Relaxed crystal structures

Sb4Te3S3 (R3m), relaxed in r2SCAN+D4:
{"group": "R3m", "cell": {"a": 4.093, "c": 59.226}, "sites": [["Sb", "3a", 0, 0, 0], ["Sb", "3a", 0, 0, 0.1031], ["Sb", "3a", 0, 0, 0.4942], ["Sb", "3a", 0, 0, 0.6093], ["Te", "3a", 0, 0, 0.1908], ["Te", "3a", 0, 0, 0.6963], ["Te", "3a", 0, 0, 0.9127], ["S", "3a", 0, 0, 0.3043], ["S", "3a", 0, 0, 0.4143], ["S", "3a", 0, 0, 0.7985]]}

Sb4Te3Se3 (R3m), relaxed in r2SCAN+D4:
{"group": "R3m", "cell": {"a": 4.16, "c": 60.581}, "sites": [["Sb", "3a", 0, 0, 0], ["Sb", "3a", 0, 0, 0.1029], ["Sb", "3a", 0, 0, 0.4962], ["Sb", "3a", 0, 0, 0.607], ["Te", "3a", 0, 0, 0.1918], ["Te", "3a", 0, 0, 0.6954], ["Te", "3a", 0, 0, 0.9114], ["Se", "3a", 0, 0, 0.3032], ["Se", "3a", 0, 0, 0.4119], ["Se", "3a", 0, 0, 0.7995]]}

As4Te3Se3 (R3m), relaxed in r2SCAN+D4:
{"group": "R3m", "cell": {"a": 3.91, "c": 58.519}, "sites": [["As", "3a", 0, 0, 0], ["As", "3a", 0, 0, 0.1047], ["As", "3a", 0, 0, 0.4959], ["As", "3a", 0, 0, 0.6089], ["Te", "3a", 0, 0, 0.1906], ["Te", "3a", 0, 0, 0.6944], ["Te", "3a", 0, 0, 0.9144], ["Se", "3a", 0, 0, 0.3042], ["Se", "3a", 0, 0, 0.4143], ["Se", "3a", 0, 0, 0.8001]]}
